Relaxed structures from a DFT study of an O vacancy in amorphous Ga-Zn oxide (Ga:Zn = 5:1)

They can include metastable forms and reference structures, such as a clean host or a free molecule. Learned potentials proposed many of the starting structures, and made any amorphous part.

A periodic cell (Ga60O101Zn12, charge +2), relaxed in r2SCAN:
173
Lattice="12.8269 0 0 0 12.8269 0 0 0 12.8269" pbc="T T T"
Ga 5.212 12.7 0.133
O 5.254 6.012 0.193
O 8.411 0.921 0.297
Ga 1.524 3.98 0.345
O 7.997 5.231 0.335
Ga 8.588 11.899 0.316
O 2.399 8.961 0.411
Ga 8.486 8.987 0.482
O 10.953 1.321 0.672
O 6.59 2.805 0.734
Ga 6.222 4.595 0.796
O 10.294 8.889 0.896
Ga 3.687 10.166 0.875
Ga 1.008 11.83 0.88
O 12.599 4.787 1.037
O 12.746 7.497 1.166
O 0.028 10.276 1.155
O 2.233 5.508 1.341
Ga 5.647 7.767 1.293
Ga 12.723 1.718 1.351
O 6.523 12.296 1.409
O 4.372 0.926 1.489
Ga 3.58 2.535 1.47
Ga 10.997 10.584 1.492
Ga 9.446 1.607 1.696
Ga 11.043 4.106 1.75
Ga 1.074 8.845 1.695
O 2.624 11.5 1.7
O 7.408 8.258 1.837
O 1.821 2.833 1.992
O 9.189 11.112 1.962
Zn 6.352 1.327 2.089
Ga 8.559 5.031 2.077
Ga 0.647 6.093 2.112
O 0.343 0.164 2.236
O 9.335 3.358 2.232
O 4.867 9.537 2.169
O 4.578 3.923 2.316
O 10.195 5.812 2.325
Ga 3.569 5.546 2.557
O 4.714 6.921 2.636
O 11.849 2.674 2.712
O 6.861 5.066 2.658
Zn 5.852 11.148 2.826
O 1.716 7.801 3.073
O 9.008 0.802 3.276
O 11.517 10.878 3.345
Zn 3.014 12.679 3.382
Ga 7.769 8.838 3.584
Ga 8.816 11.83 3.608
O 6.732 2.282 3.679
Ga 5.886 3.898 3.729
O 12.626 5.856 3.716
Ga 10.844 6.841 3.748
Zn 4.565 8.452 3.809
Ga 12.64 12.24 3.895
Zn 1.901 3.276 3.965
O 9.478 8.318 4.001
O 7.385 10.661 3.95
O 11.96 8.295 4.109
O 4.627 11.856 4.099
O 2.869 5.1 4.242
O 3.101 1.756 4.309
Ga 11.699 2.272 4.521
O 6.4 8.216 4.612
Ga 10.753 9.636 4.619
O 1.473 11.966 4.624
Ga 8.287 1.901 4.73
Ga 0.78 7.635 4.672
O 0.273 3.367 5.023
O 11.69 0.501 5.059
O 9.654 11.123 5.093
O 10.034 2.684 5.258
O 5.417 4.713 5.33
O 10.635 5.735 5.273
O 3.675 7.731 5.318
Ga 12.459 5.022 5.593
Ga 3.872 5.879 5.588
O 8.145 0.272 5.721
O 1.275 9.098 5.837
Ga 4.985 11.818 5.867
Ga 3.549 1.71 6.065
O 7.47 2.882 6.139
O 0.732 6.428 6.111
Ga 6.902 7.966 6.337
Ga 8.152 11.017 6.288
O 7.593 6.216 6.377
Ga 1.921 11.885 6.393
Zn 10.15 0.069 6.452
O 5.063 0.74 6.468
Ga 3.049 8.998 6.494
O 11.168 9.463 6.484
O 3.483 10.805 6.481
Ga 6.845 4.498 6.638
Ga 9.425 5.939 6.6
O 8.35 9.076 6.702
O 6.36 11.019 6.795
Zn 6.888 1.196 7.02
O 2.315 0.695 7.086
Ga 10.196 3.081 7.088
Ga 0.041 9.593 7.109
O 11.838 4.043 7.247
O 3.2 3.028 7.343
O 4.002 5.943 7.438
O 5.612 8.482 7.53
O 9.09 4.427 7.636
Ga 9.905 8.728 7.655
O 0.803 11.18 7.688
O 9.262 11.539 7.685
O 10.046 1.48 7.941
Zn 1.206 7.085 7.895
O 10.085 6.946 7.962
O 2.821 8.223 8.134
Ga 4.133 4.294 8.229
O 6.027 4.243 8.286
Ga 5.878 10.198 8.468
O 12.796 8.519 8.574
Ga 2.407 1.668 8.714
Ga 4.472 7.539 8.69
Ga 12.784 4.053 8.847
O 7.227 0.898 8.857
O 1.148 5.469 8.867
Zn 9.923 5.354 9.227
O 4.783 11.596 9.193
Ga 8.964 1.041 9.405
O 10.078 9.372 9.397
Ga 8.99 10.921 9.392
O 1 2.682 9.522
Zn 5.515 0.501 9.639
O 7.359 10.148 9.552
Ga 1.076 11.454 9.557
O 4.009 1.784 9.715
O 1.647 0.313 9.868
Ga 6.579 4.958 9.918
O 4.903 9.097 9.92
Ga 11.833 9.259 9.943
O 3.582 4.45 9.997
O 11.425 4.475 10.034
O 5.477 6.501 9.977
O 12.166 11.088 10.068
O 8.291 5.472 10.249
Ga 2.115 5.502 10.406
O 2.166 10.268 10.44
O 9.517 12.352 10.39
Ga 3.958 10.603 10.498
O 11.531 1.22 10.75
O 8.813 2.263 10.874
O 2.889 7.092 10.94
Ga 0.574 1.392 11.005
Ga 4.291 3.037 11.026
O 6.088 3.613 11.112
Zn 6.721 9.216 11.163
Ga 11.359 12.232 11.327
O 12.547 8.488 11.412
Zn 1.701 8.614 11.431
O 5.897 0.86 11.586
Ga 4.642 7.026 11.573
O 0.912 4.982 11.659
Ga 11.854 4.94 11.811
Ga 8.765 6.228 11.847
Ga 7.229 2.135 11.936
Ga 10.409 2.182 11.87
O 8.104 7.906 11.875
O 10.652 6.428 11.953
O 0.358 12.569 12.177
O 4.326 11.222 12.266
O 5.242 8.533 12.476
O 7.745 10.446 12.463
O 0.585 2.409 12.579
O 3.329 3.252 12.582
O 10.622 3.821 12.648
O 10.481 11.482 12.727
Ga 11.472 7.859 12.764

A periodic cell (Ga60O101Zn12, charge +2), relaxed in HSE06:
173
Lattice="12.8269 0 0 0 12.8269 0 0 0 12.8269" pbc="T T T"
Ga 5.219 12.698 0.131
O 5.262 6.01 0.182
O 8.396 0.914 0.309
O 8.007 5.251 0.338
Ga 8.605 11.901 0.314
Ga 1.512 3.976 0.366
O 2.39 8.992 0.417
Ga 8.492 8.993 0.48
O 10.925 1.315 0.671
O 6.599 2.827 0.719
Ga 6.235 4.613 0.804
O 10.299 8.896 0.887
Ga 3.673 10.194 0.887
Ga 1.002 11.834 0.894
O 12.604 4.79 1.049
O 12.748 7.5 1.16
O 0.029 10.283 1.18
Ga 12.683 1.693 1.339
O 2.227 5.513 1.349
Ga 5.644 7.787 1.28
Ga 3.59 2.554 1.448
O 6.504 12.3 1.421
O 4.385 0.954 1.456
Ga 10.997 10.583 1.496
Ga 9.425 1.607 1.701
Ga 11.05 4.103 1.744
Ga 1.07 8.844 1.693
O 2.623 11.529 1.703
O 7.404 8.276 1.828
O 1.85 2.851 1.996
O 9.201 11.125 1.96
Zn 6.34 1.344 2.075
Ga 8.57 5.031 2.072
Ga 0.645 6.101 2.114
O 0.325 0.163 2.244
O 9.341 3.361 2.212
O 4.86 9.542 2.155
O 4.591 3.933 2.309
O 10.201 5.801 2.342
Ga 3.573 5.547 2.548
O 4.713 6.927 2.611
O 11.842 2.666 2.701
O 6.876 5.07 2.654
Zn 5.843 11.152 2.832
O 1.698 7.813 3.077
O 9.001 0.803 3.28
O 11.51 10.874 3.354
Zn 2.999 12.671 3.42
Ga 7.772 8.841 3.575
Ga 8.813 11.831 3.604
O 6.743 2.298 3.668
Ga 5.896 3.909 3.718
O 12.631 5.873 3.72
Ga 10.844 6.837 3.758
Zn 4.587 8.441 3.802
O 7.388 10.659 3.931
Ga 12.627 12.238 3.902
Zn 1.909 3.272 3.964
O 9.476 8.318 3.994
O 11.946 8.291 4.125
O 4.614 11.838 4.115
O 2.887 5.103 4.235
O 3.084 1.742 4.34
Ga 11.691 2.273 4.511
O 6.416 8.213 4.61
Ga 10.743 9.635 4.621
O 1.45 11.961 4.646
Ga 8.281 1.901 4.734
Ga 0.765 7.629 4.67
O 0.259 3.374 5
O 11.685 0.508 5.053
O 9.64 11.119 5.089
O 10.032 2.68 5.261
O 5.425 4.728 5.312
O 10.64 5.731 5.278
O 3.689 7.74 5.318
Ga 12.461 5.02 5.594
Ga 3.878 5.889 5.575
O 8.145 0.278 5.724
O 1.268 9.085 5.845
Ga 4.977 11.807 5.879
Ga 3.543 1.696 6.087
O 7.462 2.891 6.134
O 0.73 6.422 6.108
Ga 6.917 7.96 6.332
Ga 8.152 11.013 6.289
O 7.6 6.208 6.372
Ga 1.914 11.883 6.407
Zn 10.14 0.076 6.458
O 5.059 0.728 6.47
Ga 3.037 8.994 6.489
O 11.166 9.475 6.484
O 3.471 10.799 6.486
Ga 6.831 4.503 6.625
Ga 9.427 5.928 6.599
O 8.356 9.075 6.698
O 6.359 11.007 6.791
Zn 6.884 1.201 7.017
O 2.316 0.685 7.109
Ga 10.211 3.076 7.088
Ga 0.037 9.592 7.108
O 11.855 4.026 7.245
O 3.21 3.012 7.362
O 4.001 5.937 7.42
O 5.641 8.47 7.536
O 9.11 4.42 7.633
Ga 9.909 8.727 7.648
O 0.8 11.173 7.697
O 9.255 11.539 7.681
O 10.047 1.484 7.948
Zn 1.204 7.076 7.895
O 10.075 6.948 7.951
O 2.833 8.206 8.123
Ga 4.127 4.302 8.223
O 6.02 4.259 8.273
Ga 5.89 10.19 8.471
O 12.792 8.517 8.567
Ga 2.402 1.665 8.733
Ga 4.485 7.539 8.676
O 7.228 0.908 8.855
Ga 12.787 4.052 8.85
O 1.144 5.47 8.886
Zn 9.914 5.358 9.222
O 4.804 11.585 9.204
Ga 8.961 1.038 9.404
O 10.091 9.378 9.381
Ga 8.998 10.919 9.385
O 0.99 2.675 9.526
O 7.371 10.144 9.549
Zn 5.517 0.5 9.646
Ga 1.08 11.452 9.563
O 3.994 1.771 9.739
O 1.63 0.313 9.88
Ga 6.573 4.956 9.91
O 4.908 9.094 9.908
Ga 11.838 9.256 9.938
O 3.572 4.451 9.986
O 11.426 4.489 10.025
O 5.462 6.491 9.969
O 12.177 11.08 10.083
O 8.282 5.476 10.252
Ga 2.11 5.497 10.422
O 2.179 10.269 10.432
O 9.527 12.349 10.376
Ga 3.97 10.595 10.5
O 11.532 1.216 10.767
O 8.811 2.247 10.884
Ga 0.569 1.393 11.017
Ga 4.281 3.049 11.019
O 2.881 7.079 10.968
O 6.081 3.6 11.084
Zn 6.741 9.213 11.16
Ga 11.365 12.228 11.329
O 12.542 8.487 11.409
Zn 1.705 8.62 11.436
O 5.913 0.846 11.587
Ga 4.64 7.018 11.569
O 0.907 4.961 11.665
Ga 11.854 4.938 11.8
Ga 8.769 6.233 11.842
Ga 7.219 2.136 11.93
Ga 10.402 2.176 11.872
O 8.133 7.916 11.871
O 10.656 6.421 11.961
O 0.352 12.57 12.194
O 4.326 11.221 12.269
O 5.258 8.521 12.454
O 7.757 10.452 12.469
O 0.587 2.393 12.601
O 3.321 3.265 12.57
O 10.648 3.81 12.644
O 10.487 11.486 12.729
Ga 11.473 7.858 12.762

A periodic cell (Ga60O101Zn12, charge +2), relaxed in r2SCAN:
173
Lattice="12.8269 0 0 0 12.8269 0 0 0 12.8269" pbc="T T T"
O 5.418 6.125 0.063
O 8.127 5.08 0.155
Ga 8.328 12.012 0.187
Ga 1.521 4.077 0.338
O 4.317 8.333 0.296
Ga 5.125 12.821 0.271
Ga 8.206 8.954 0.401
Ga 0.876 11.529 0.5
Ga 6.328 4.617 0.592
O 6.583 2.787 0.687
O 10.014 8.815 0.696
O 11.245 0.952 0.882
O 12.573 4.931 0.949
Ga 10.643 10.553 0.854
Ga 3.753 9.926 0.997
O 12.357 10.495 1.208
O 1.964 10.189 1.298
Ga 0.272 1.662 1.367
O 2.196 5.606 1.387
Ga 5.585 7.48 1.377
O 12.564 7.751 1.366
O 6.637 12.496 1.359
O 4.028 0.812 1.548
Ga 3.648 2.581 1.487
O 9.215 11.274 1.75
O 7.228 8.292 1.833
Ga 8.747 4.79 1.881
O 0.987 12.819 1.905
Zn 7.214 1.495 1.996
O 1.868 2.905 1.996
Ga 0.614 6.3 2.12
O 4.591 3.969 2.342
Ga 11.4 4.32 2.264
O 10.143 5.922 2.271
Ga 0.55 9.212 2.275
O 7.003 5.034 2.441
Ga 10.547 1.583 2.471
O 9.71 3.351 2.518
O 4.812 9.789 2.472
Ga 3.512 5.52 2.624
O 12.152 2.635 2.663
O 4.728 6.841 2.846
Zn 5.907 11.361 2.865
O 8.901 0.864 3.04
O 1.487 7.771 3.193
Zn 3.171 0.316 3.514
O 12.438 5.419 3.523
Ga 8.952 11.886 3.458
Ga 0.159 12.107 3.485
Ga 6.012 3.998 3.628
Ga 7.794 8.883 3.555
O 11.556 0.418 3.741
O 6.874 2.398 3.685
O 12.597 10.317 3.704
Ga 10.562 6.797 3.835
O 9.534 8.424 3.862
Zn 4.667 8.528 3.91
O 7.501 10.736 3.85
Zn 1.86 3.372 3.995
O 4.625 12.054 4.096
O 2.86 5.147 4.329
O 3.257 2.068 4.376
O 11.871 7.96 4.421
Ga 11.026 9.621 4.607
Ga 8.387 1.88 4.691
O 6.502 8.244 4.67
O 1.526 12.472 4.663
O 9.911 11.107 4.796
Ga 0.809 7.612 4.901
Ga 11.97 1.759 4.995
O 0.3 3.185 5.119
O 10.202 2.384 5.247
O 5.62 4.771 5.298
O 10.431 5.553 5.265
O 3.763 7.747 5.392
O 8.099 0.223 5.515
Ga 12.291 4.84 5.458
Ga 4.039 5.899 5.538
Ga 4.994 11.877 5.841
O 1.401 9.015 6.01
Ga 8.311 11.161 6.003
Ga 3.613 1.831 6.128
O 0.509 6.249 6.095
O 7.757 2.887 6.223
O 12.263 0.587 6.442
Ga 7.064 8.012 6.383
O 5.066 0.789 6.501
O 8.509 9.161 6.515
O 11.419 9.711 6.511
Ga 1.111 12.615 6.468
O 7.748 6.281 6.576
Ga 3.169 9.008 6.618
O 6.55 11.197 6.647
Ga 7.005 4.515 6.698
O 4.099 10.556 6.792
Zn 6.938 1.103 6.891
Ga 9.589 5.944 6.877
Ga 9.975 3.063 6.962
O 2.381 0.852 7.152
O 11.654 4.046 7.183
Ga 0.261 9.767 7.237
Zn 10.654 12.822 7.202
O 3.208 3.165 7.344
O 4.14 5.963 7.39
Ga 10.042 8.931 7.484
O 9.405 11.467 7.489
O 10.629 7.182 7.688
O 5.84 8.479 7.685
O 9.055 4.431 7.797
Zn 12.609 6.871 7.813
O 1.053 11.298 7.78
O 9.944 1.618 8.072
Ga 5.725 10.39 8.127
Ga 4.189 4.343 8.245
O 6.073 4.261 8.316
O 3.095 8.358 8.336
Ga 4.628 7.393 8.563
Ga 2.371 1.842 8.73
O 0.122 8.65 8.745
O 7.058 0.831 8.766
Ga 12.552 4.073 8.811
O 0.769 5.618 8.869
Ga 8.867 10.973 9.176
O 9.957 9.406 9.289
O 7.238 10.248 9.278
Ga 8.726 1.174 9.377
O 0.877 2.788 9.438
O 4.794 11.502 9.369
Zn 5.383 0.506 9.658
O 3.978 1.89 9.73
O 12.033 11.19 9.7
Zn 9.445 4.114 9.758
Ga 1.052 11.61 9.818
O 1.587 0.504 9.871
O 3.413 4.498 9.925
Zn 1.855 8.539 9.863
Ga 6.499 5.046 9.973
O 5.349 6.502 10.018
Ga 11.664 9.369 9.981
O 11.29 4.289 10.118
O 9.429 12.447 10.061
O 8.22 5.557 10.169
Ga 1.908 5.541 10.301
O 2.202 10.346 10.498
O 8.58 2.535 10.632
O 4.922 8.968 10.607
Ga 4.023 10.587 10.743
O 11.386 1.266 10.892
Ga 0.427 1.565 10.905
O 2.681 7.106 10.883
Zn 6.854 9.283 10.858
Ga 4.175 3.17 11.029
Ga 11.182 12.249 10.995
O 5.97 3.741 11.198
Ga 4.434 7.318 11.531
O 12.287 8.748 11.501
O 5.812 0.861 11.62
O 0.833 4.87 11.594
Ga 7.164 2.168 11.847
Ga 8.774 6.283 11.755
O 7.826 7.849 11.817
O 0.312 12.238 11.777
Ga 11.732 4.751 11.913
O 10.627 6.351 11.979
O 10.111 11.406 12.192
Ga 10.29 1.87 12.332
O 7.489 10.458 12.433
O 0.75 2.337 12.544
O 4.206 11.267 12.536
O 3.362 3.386 12.644
O 8.582 1.021 12.725
O 10.572 3.591 12.742
Ga 11.414 7.812 12.772

A periodic cell (Ga60O101Zn12, charge +2), relaxed in HSE06:
173
Lattice="12.8269 0 0 0 12.8269 0 0 0 12.8269" pbc="T T T"
O 5.428 6.135 0.049
O 8.143 5.109 0.152
Ga 8.335 12.017 0.191
Ga 1.507 4.073 0.348
O 4.303 8.325 0.297
Ga 5.125 12.823 0.271
Ga 8.209 8.953 0.396
Ga 6.354 4.628 0.547
Ga 0.868 11.538 0.511
O 6.614 2.801 0.676
O 10.015 8.825 0.69
Ga 10.642 10.56 0.845
O 11.249 0.959 0.908
O 12.561 4.924 0.955
Ga 3.744 9.92 0.992
O 12.355 10.486 1.191
O 1.96 10.195 1.293
Ga 0.272 1.667 1.389
O 2.181 5.594 1.403
Ga 5.58 7.478 1.367
O 12.568 7.752 1.356
O 6.637 12.508 1.355
O 4.033 0.821 1.54
Ga 3.637 2.582 1.486
O 9.233 11.299 1.745
O 7.221 8.298 1.82
Ga 8.748 4.794 1.875
O 0.972 12.817 1.918
Zn 7.21 1.506 2.001
O 1.863 2.9 2.004
Ga 0.605 6.304 2.12
Ga 11.402 4.328 2.283
O 10.136 5.917 2.294
Ga 0.547 9.214 2.265
O 4.574 3.955 2.361
O 6.999 5.027 2.414
Ga 10.546 1.592 2.49
O 9.717 3.358 2.501
O 4.799 9.788 2.465
Ga 3.509 5.511 2.623
O 12.147 2.642 2.674
O 4.724 6.832 2.829
Zn 5.9 11.352 2.855
O 8.903 0.871 3.052
O 1.47 7.777 3.193
Zn 3.175 0.308 3.539
O 12.436 5.431 3.525
Ga 7.797 8.883 3.543
Ga 8.941 11.892 3.453
Ga 0.154 12.11 3.498
Ga 6.014 4.007 3.613
O 6.885 2.417 3.683
O 12.579 10.322 3.684
O 11.564 0.432 3.754
Ga 10.558 6.8 3.845
O 7.501 10.731 3.817
O 9.532 8.423 3.86
Zn 4.685 8.512 3.9
Zn 1.867 3.373 4.01
O 4.626 12.04 4.1
O 2.866 5.149 4.33
O 3.236 2.051 4.407
O 11.863 7.967 4.417
Ga 11.018 9.624 4.599
Ga 8.376 1.882 4.706
O 6.519 8.239 4.665
O 1.517 12.453 4.68
O 9.895 11.101 4.785
Ga 0.795 7.621 4.898
Ga 11.963 1.772 5.005
O 0.286 3.198 5.114
O 10.191 2.39 5.26
O 5.627 4.787 5.28
O 10.439 5.559 5.276
O 3.779 7.747 5.392
O 8.084 0.22 5.51
Ga 12.292 4.849 5.465
Ga 4.045 5.902 5.529
Ga 4.999 11.861 5.84
O 1.408 9.011 6.011
Ga 8.318 11.167 6.005
O 0.499 6.262 6.093
Ga 3.603 1.815 6.152
O 7.722 2.884 6.224
O 12.261 0.601 6.445
Ga 7.077 8.012 6.378
O 5.051 0.768 6.5
O 8.519 9.158 6.515
O 11.424 9.703 6.5
Ga 1.102 12.626 6.476
O 7.748 6.275 6.576
Ga 3.176 9.002 6.612
O 6.555 11.174 6.631
Ga 6.993 4.516 6.69
O 4.11 10.544 6.794
Zn 6.918 1.109 6.889
Ga 9.584 5.94 6.88
Ga 10.003 3.067 6.976
Zn 10.655 0.013 7.22
O 2.364 0.857 7.175
O 11.671 4.038 7.194
Ga 0.263 9.765 7.227
O 3.222 3.148 7.368
O 4.138 5.955 7.378
Ga 10.052 8.922 7.474
O 9.415 11.469 7.479
O 10.625 7.176 7.686
O 5.854 8.471 7.681
O 9.063 4.424 7.787
Zn 12.608 6.859 7.825
O 1.033 11.301 7.774
O 9.935 1.625 8.08
Ga 5.739 10.385 8.124
Ga 4.183 4.349 8.251
O 6.065 4.277 8.315
O 3.113 8.348 8.327
Ga 4.64 7.38 8.54
O 0.128 8.652 8.733
O 7.055 0.797 8.755
Ga 2.37 1.843 8.754
Ga 12.556 4.061 8.829
O 0.768 5.606 8.881
Ga 8.878 10.967 9.159
O 9.977 9.412 9.269
O 7.253 10.243 9.269
Ga 8.712 1.163 9.372
O 4.813 11.489 9.374
O 0.87 2.771 9.457
Zn 5.382 0.504 9.666
O 12.051 11.185 9.716
O 3.971 1.89 9.758
Zn 9.437 4.105 9.761
Ga 1.063 11.608 9.808
O 1.592 0.498 9.884
O 3.406 4.501 9.927
Zn 1.875 8.541 9.85
Ga 6.493 5.053 9.973
O 5.34 6.506 10.008
Ga 11.675 9.367 9.969
O 9.442 12.441 10.038
O 11.284 4.304 10.115
O 8.214 5.553 10.171
Ga 1.902 5.539 10.316
O 2.215 10.35 10.479
O 8.527 2.535 10.592
O 4.931 8.974 10.628
Ga 4.031 10.588 10.745
O 11.392 1.257 10.909
Ga 0.434 1.539 10.933
O 2.678 7.104 10.882
Zn 6.862 9.298 10.859
Ga 4.171 3.184 11.038
Ga 11.183 12.246 10.987
O 5.958 3.767 11.213
Ga 4.43 7.325 11.524
O 12.275 8.736 11.487
O 5.818 0.863 11.627
O 0.826 4.869 11.606
Ga 8.786 6.294 11.738
Ga 7.173 2.158 11.847
O 7.852 7.863 11.803
O 0.321 12.252 11.788
Ga 11.724 4.748 11.913
O 10.632 6.354 11.984
O 10.116 11.419 12.19
Ga 10.313 1.854 12.355
O 7.503 10.463 12.44
O 4.21 11.265 12.538
O 0.742 2.332 12.562
O 3.348 3.384 12.648
O 8.596 1.017 12.7
O 10.557 3.584 12.711
Ga 11.415 7.818 12.77

A periodic cell (Ga60O101Zn12, charge +2), relaxed in r2SCAN:
173
Lattice="12.8269 0 0 0 12.8269 0 0 0 12.8269" pbc="T T T"
Ga 5.233 12.699 0.114
O 5.206 6.021 0.18
Ga 1.528 3.963 0.295
O 7.956 5.235 0.254
O 8.448 0.991 0.377
O 2.41 8.937 0.43
Ga 8.563 11.946 0.401
Ga 8.492 8.999 0.472
O 11.029 1.389 0.636
O 6.588 2.828 0.696
Ga 6.204 4.612 0.748
O 10.297 8.908 0.894
Ga 3.67 10.184 0.882
Ga 0.987 11.83 0.864
O 12.514 4.699 0.993
O 12.731 7.451 1.111
O 0.025 10.258 1.149
O 2.196 5.473 1.33
Ga 5.64 7.778 1.275
Ga 12.753 1.763 1.365
O 6.565 12.291 1.386
O 4.414 0.925 1.471
Ga 3.587 2.519 1.453
Ga 10.991 10.598 1.502
Ga 9.587 1.725 1.701
Ga 1.041 8.8 1.653
O 2.611 11.516 1.688
O 7.396 8.296 1.833
Ga 8.596 5.006 1.948
Zn 6.445 1.346 2.027
O 1.817 2.81 1.979
O 9.201 11.132 2.024
Ga 0.613 6.065 2.085
O 0.32 0.151 2.221
O 4.869 9.549 2.156
O 9.499 3.456 2.348
O 4.573 3.92 2.295
Ga 11.252 4.306 2.304
O 10.11 5.964 2.292
Ga 3.559 5.536 2.521
O 6.891 5.059 2.583
O 4.688 6.931 2.613
O 11.897 2.591 2.823
Zn 5.869 11.164 2.809
O 1.595 7.667 3.044
O 9.103 0.858 3.255
O 11.583 10.815 3.359
Zn 3.024 12.676 3.371
O 12.362 5.488 3.514
O 6.789 2.299 3.632
Ga 7.759 8.885 3.57
Ga 5.925 3.908 3.666
Ga 8.816 11.904 3.658
Ga 10.703 6.871 3.779
Zn 4.598 8.458 3.802
Ga 12.674 12.21 3.886
Zn 1.91 3.262 3.955
O 9.459 8.364 4.026
O 7.385 10.698 3.977
O 11.947 8.194 4.125
O 4.62 11.819 4.082
O 2.849 5.096 4.207
O 3.104 1.738 4.29
Ga 11.781 2.183 4.627
O 6.406 8.224 4.606
Ga 10.777 9.634 4.62
O 1.506 11.943 4.619
Ga 8.345 1.93 4.694
Ga 0.812 7.728 4.711
O 11.744 0.415 5.123
O 0.33 3.33 5.095
O 9.676 11.115 5.096
O 10.096 2.658 5.285
O 5.42 4.71 5.27
O 10.584 5.722 5.272
O 3.616 7.732 5.262
Ga 3.868 5.87 5.54
O 8.166 0.262 5.634
Ga 12.406 4.976 5.576
Ga 4.997 11.809 5.846
O 1.287 9.135 5.852
Ga 3.554 1.704 6.047
O 0.688 6.404 6.005
O 7.499 2.884 6.109
Ga 6.895 7.95 6.334
Ga 8.153 10.976 6.269
O 5.075 0.735 6.424
O 7.571 6.199 6.389
Ga 1.934 11.88 6.396
Zn 10.161 0.024 6.46
Ga 3.091 8.999 6.495
O 11.187 9.448 6.477
O 3.501 10.802 6.487
Ga 6.81 4.478 6.603
Ga 9.397 5.902 6.63
O 8.349 9.049 6.701
O 6.364 11.014 6.788
Zn 6.908 1.176 6.953
O 2.331 0.69 7.075
Ga 10.191 3.055 7.114
Ga 0.045 9.616 7.138
O 11.825 4.044 7.24
O 3.205 3.02 7.324
O 4.007 5.94 7.385
O 5.568 8.489 7.484
Ga 9.915 8.698 7.64
O 9.085 4.394 7.663
O 0.821 11.186 7.704
O 9.24 11.515 7.676
Zn 1.182 7.059 7.836
O 10.045 1.437 7.929
O 10.1 6.923 7.952
O 2.799 8.193 8.104
Ga 4.109 4.305 8.21
O 6.005 4.23 8.255
Ga 5.864 10.197 8.46
O 12.794 8.492 8.56
Ga 2.416 1.664 8.705
Ga 4.457 7.535 8.674
O 7.22 0.837 8.784
Ga 12.798 4.051 8.834
O 1.185 5.453 8.814
Zn 9.945 5.327 9.243
O 4.783 11.596 9.195
Ga 8.944 0.981 9.375
O 10.079 9.343 9.38
Ga 8.983 10.883 9.384
O 1.002 2.669 9.497
O 7.347 10.114 9.541
Zn 5.526 0.507 9.621
Ga 1.068 11.456 9.589
O 4.018 1.784 9.709
O 1.667 0.308 9.861
Ga 6.579 4.955 9.878
O 5.459 6.492 9.944
O 4.879 9.09 9.89
Ga 11.832 9.242 9.933
O 3.559 4.456 9.979
O 11.47 4.506 10.013
O 12.148 11.074 10.048
O 8.274 5.518 10.187
Ga 2.084 5.505 10.399
O 9.519 12.309 10.372
O 2.165 10.261 10.45
Ga 3.957 10.601 10.496
O 11.533 1.193 10.722
O 8.784 2.186 10.821
O 2.876 7.092 10.929
Ga 0.57 1.373 10.987
Ga 4.29 3.056 11.004
O 6.088 3.62 11.082
Zn 6.737 9.229 11.175
Ga 11.337 12.219 11.324
O 12.549 8.513 11.416
Zn 1.699 8.608 11.433
Ga 4.637 7.032 11.545
O 5.948 0.833 11.568
O 0.884 4.98 11.652
Ga 10.411 2.204 11.81
Ga 8.777 6.225 11.799
Ga 7.253 2.138 11.921
Ga 11.785 4.882 11.87
O 10.645 6.45 11.905
O 8.111 7.912 11.874
O 0.364 12.519 12.131
O 4.332 11.218 12.266
O 5.257 8.535 12.446
O 10.408 3.854 12.471
O 7.781 10.478 12.469
O 0.641 2.371 12.558
O 3.347 3.259 12.572
Ga 11.443 7.861 12.738
O 10.474 11.538 12.771
